Relaxed surfaces of B2PAs (P3m1)

Miller indices refer to the conventional cell with roughly a = 3.3 Å, c = 16.3 Å. A slab's termination, or an adsorbate's site, needn't be the most stable one. Unless it was free, the lattice is the bulk crystal's, which may come from another functional.

A (10-10) slab (12 As, 24 B and 12 P atoms), relaxed in r2SCAN+rVV10 with the first 24 atoms held:
48
Lattice="3.2739 0 0 0 16.2921 0 0 0 23.331" pbc="T T F"
P 0 1.935 9.775
B 0 5.228 9.775
P 0 7.216 9.775
B 0 10.664 9.775
As 0 12.738 9.775
B 0 16.26 9.775
B 1.637 2.589 10.72
P 1.637 4.573 10.72
B 1.637 7.855 10.72
As 1.637 9.946 10.72
B 1.637 13.457 10.72
As 1.637 15.527 10.72
P 1.637 1.935 12.611
B 1.637 5.228 12.611
P 1.637 7.216 12.611
B 1.637 10.664 12.611
As 1.637 12.738 12.611
B 1.637 16.26 12.611
B 0 2.589 13.556
P 0 4.573 13.556
B 0 7.855 13.556
As 0 9.946 13.556
B 0 13.457 13.556
As 0 15.527 13.556
As 1.637 12.742 6.771
P 1.637 1.941 7.001
P 1.637 7.176 7.024
B 1.637 0.138 7.245
B 1.637 10.856 7.219
B 1.637 5.385 7.367
As 0 9.915 7.796
B 0 13.407 7.803
As 0 15.473 7.792
B 0 2.581 7.901
P 0 4.535 7.899
B 0 7.844 7.893
B 0 5.224 15.421
P 0 7.188 15.445
P 0 1.886 15.451
B 0 10.618 15.519
B 0 16.224 15.506
As 0 12.696 15.555
B 1.637 2.753 15.967
B 1.637 8.037 15.989
B 1.637 13.655 16.112
P 1.637 4.548 16.293
As 1.637 9.909 16.518
As 1.637 15.55 16.539

A (11-20) slab (21 As, 42 B and 21 P atoms), relaxed in r2SCAN+rVV10:
84
Lattice="5.6706 0 0 0 16.2921 0 0 0 23.7018" pbc="T T F"
As 1.015 9.849 6.728
As 4.666 12.677 6.672
As 1.01 15.517 6.695
P 4.726 1.931 6.994
P 0.956 4.542 7.043
P 4.724 7.144 7.035
B 0.702 13.602 7.133
B 4.964 0.103 7.204
B 4.971 10.771 7.158
B 0.732 2.736 7.386
B 4.945 5.343 7.415
B 0.73 7.983 7.352
As 3.765 9.932 8.515
B 1.866 10.655 8.475
As 1.895 12.715 8.472
B 3.803 13.427 8.455
As 3.765 15.483 8.498
B 1.871 16.229 8.494
P 1.916 1.886 8.612
B 3.77 2.573 8.63
B 1.901 5.232 8.65
P 1.917 7.197 8.634
B 3.772 7.864 8.621
P 3.747 4.535 8.654
P 4.719 1.901 10.233
B 0.933 2.567 10.245
P 0.946 4.557 10.248
P 4.72 7.218 10.241
B 0.931 7.867 10.243
As 0.945 9.953 10.178
B 4.717 10.667 10.192
As 4.718 12.729 10.162
B 0.951 13.435 10.179
As 0.946 15.497 10.173
B 4.717 16.227 10.196
B 4.736 5.228 10.256
P 1.891 1.902 11.851
B 3.78 2.557 11.851
P 3.774 4.553 11.851
B 1.887 5.216 11.851
P 1.893 7.214 11.851
B 3.78 7.855 11.851
As 3.773 9.946 11.851
B 1.874 10.661 11.851
As 1.891 12.725 11.851
B 3.792 13.433 11.851
As 3.773 15.495 11.851
B 1.874 16.224 11.851
B 4.736 5.228 13.445
P 4.719 1.901 13.469
B 0.933 2.567 13.457
P 0.946 4.557 13.454
P 4.72 7.218 13.461
B 0.931 7.867 13.459
As 0.945 9.953 13.524
B 4.717 10.667 13.51
As 4.718 12.729 13.54
B 0.951 13.435 13.523
As 0.946 15.497 13.529
B 4.717 16.227 13.506
P 3.747 4.535 15.048
P 1.916 1.886 15.089
B 3.77 2.573 15.072
B 1.901 5.232 15.052
P 1.917 7.197 15.067
B 3.772 7.864 15.08
As 3.765 9.932 15.187
B 1.866 10.655 15.227
As 1.895 12.715 15.23
B 3.803 13.427 15.247
As 3.765 15.483 15.204
B 1.871 16.229 15.208
B 0.732 2.736 16.316
B 4.945 5.343 16.286
B 0.73 7.983 16.35
B 4.964 0.103 16.498
B 4.971 10.771 16.544
B 0.702 13.602 16.569
P 4.726 1.931 16.708
P 0.956 4.542 16.659
P 4.724 7.144 16.667
As 1.015 9.849 16.974
As 4.666 12.677 17.03
As 1.01 15.517 17.007

A (11-21) slab (21 As, 42 B and 21 P atoms), relaxed in r2SCAN+rVV10 with the first 32 atoms held:
84
Lattice="5.6706 0 0 2.8353 16.3741 0 0 0 25.0741" pbc="T T F"
As 3.78 15.122 10.476
B 7.561 15.851 10.55
P 4.726 1.434 10.746
B 0.945 2.085 10.812
P 0.945 4.06 11.01
B 4.726 4.711 11.075
P 4.726 6.689 11.274
B 6.616 7.324 11.338
As 6.616 9.405 11.547
B 4.726 10.12 11.619
As 4.726 12.183 11.826
B 6.616 12.898 11.898
As 6.616 14.958 12.105
B 4.726 15.687 12.178
P 1.89 1.271 12.375
B 3.78 1.921 12.44
P 3.78 3.896 12.639
B 1.89 4.547 12.704
P 1.89 6.525 12.903
B 3.78 7.161 12.967
As 3.78 9.241 13.176
B 1.89 9.956 13.248
As 7.561 12.02 13.455
B 3.78 12.735 13.527
As 3.78 14.795 13.734
B 7.561 15.524 13.807
P 4.726 1.107 14.004
B 0.945 1.758 14.069
P 0.945 3.732 14.268
B 4.726 4.383 14.333
P 4.726 6.361 14.532
B 6.616 6.997 14.596
As 7.451 12.633 6.656
As 3.852 15.419 6.985
B 3.441 13.459 7.267
P 4.741 1.745 7.519
B 7.819 16.28 7.57
P 0.957 4.353 7.823
B 0.738 2.519 7.989
P 4.739 6.962 8.081
As 6.683 9.714 8.11
B 4.95 5.123 8.27
B 6.414 7.759 8.484
As 4.744 12.516 8.513
B 6.661 13.233 8.489
B 4.925 10.507 8.575
As 6.616 15.274 8.78
B 4.709 15.982 8.849
P 1.922 1.55 9.126
B 3.776 2.235 9.205
P 3.746 4.189 9.417
B 1.902 4.884 9.487
P 1.927 6.843 9.67
B 3.781 7.496 9.735
As 3.755 9.558 9.867
B 1.867 10.312 9.942
As 7.55 12.362 10.146
B 3.775 13.07 10.259
As 6.67 9.081 14.891
B 4.747 9.789 14.881
As 4.732 11.837 15.152
B 6.658 12.535 15.251
As 6.609 14.59 15.411
B 4.712 15.333 15.49
P 1.92 0.91 15.609
B 3.767 1.605 15.669
P 3.738 3.563 15.859
B 1.886 4.257 15.935
P 1.871 6.22 16.124
B 3.711 6.819 16.156
As 3.882 8.849 16.469
B 3.506 12.578 16.556
B 1.945 9.66 16.731
B 7.805 15.363 16.798
B 0.728 1.629 16.919
As 7.454 11.716 17.05
P 4.727 0.778 17.216
B 4.935 4.236 17.191
As 3.854 14.433 17.193
P 0.941 3.39 17.447
B 6.346 7.019 17.45
B 5.617 8.584 17.493
P 4.72 6.012 17.646
As 7.101 8.718 18.654

A (01-11) slab (24 As, 48 B and 24 P atoms), relaxed in r2SCAN+rVV10 with the first 36 atoms held:
96
Lattice="6.5479 0 0 -1.637 16.537 0 0 0 25.0533" pbc="T T F"
B 1.637 8.549 10.694
B 4.911 8.549 10.694
P 0 2.554 10.778
P 3.274 2.554 10.778
B 0 0.616 11.115
B 3.274 0.616 11.115
P 1.637 5.316 11.256
P 4.911 5.316 11.256
B 1.637 3.361 11.597
B 4.911 3.361 11.597
As 1.637 13.684 11.719
As 4.911 13.684 11.719
B 1.637 11.641 12.074
B 4.911 11.641 12.074
As 1.637 0.057 12.172
As 4.911 0.057 12.172
B 0 14.554 12.527
B 3.274 14.554 12.527
P 1.637 8.243 12.666
P 4.911 8.243 12.666
B 1.637 6.285 13.006
B 4.911 6.285 13.006
As 0 11.095 13.129
As 3.274 11.095 13.129
B 0 9.035 13.487
B 3.274 9.035 13.487
P 1.637 3.04 13.571
P 4.911 3.04 13.571
B 1.637 1.102 13.908
B 4.911 1.102 13.908
P 0 5.802 14.05
P 3.274 5.802 14.05
B 0 3.847 14.39
B 3.274 3.847 14.39
As 0 14.17 14.512
As 3.274 14.17 14.512
P 1.673 7.223 7.187
P 4.914 7.315 7.193
As 0.565 10.081 7.397
As 3.153 10.133 7.4
B -0.39 11.707 7.658
B 1.652 5.534 7.843
B 4.929 5.597 7.828
B 0.041 8.058 7.902
B 3.267 8.117 7.949
P 4.918 2.096 8.046
P 1.643 2.101 8.057
P 0.004 4.822 8.508
P 3.297 4.825 8.511
B 1.641 0.361 8.595
B 4.918 0.355 8.577
As 3.301 13.184 8.64
B 0 2.888 8.826
B 3.287 2.888 8.824
As -0.021 13.214 8.85
B 3.244 11.164 9.185
B 0.001 11.106 9.278
As 1.646 16.045 9.288
As 4.911 16.047 9.299
B 1.714 14.001 9.633
B 4.855 14.008 9.676
P 0.007 7.789 9.893
P 3.274 7.767 9.898
B 0.002 5.836 10.253
B 3.275 5.828 10.266
As 1.662 10.612 10.335
As 4.857 10.589 10.296
B 3.275 12.149 14.86
B -0.003 12.154 14.922
As 0.009 0.544 15.009
As 3.266 0.544 15.009
B 1.629 15.05 15.369
B 4.918 15.05 15.368
P -0.001 8.706 15.48
P 3.275 8.696 15.496
B -0.001 6.759 15.774
B 3.276 6.753 15.777
B 1.642 9.575 15.929
B 4.905 9.577 15.93
As 1.64 11.579 15.98
As 4.906 11.58 15.987
P 0.016 3.473 16.378
P 3.26 3.474 16.378
B 1.637 4.436 16.73
B 4.913 4.402 16.733
B 0.045 1.562 16.81
B 3.232 1.564 16.81
P 4.913 6.235 16.75
P 1.636 6.262 16.759
B 2.456 12.805 17.403
B 4.08 12.804 17.405
As 1.621 14.658 17.429
As 4.924 14.654 17.429
B 3.274 15.759 17.771
As 1.64 0.995 17.978
As 4.912 1.15 17.953
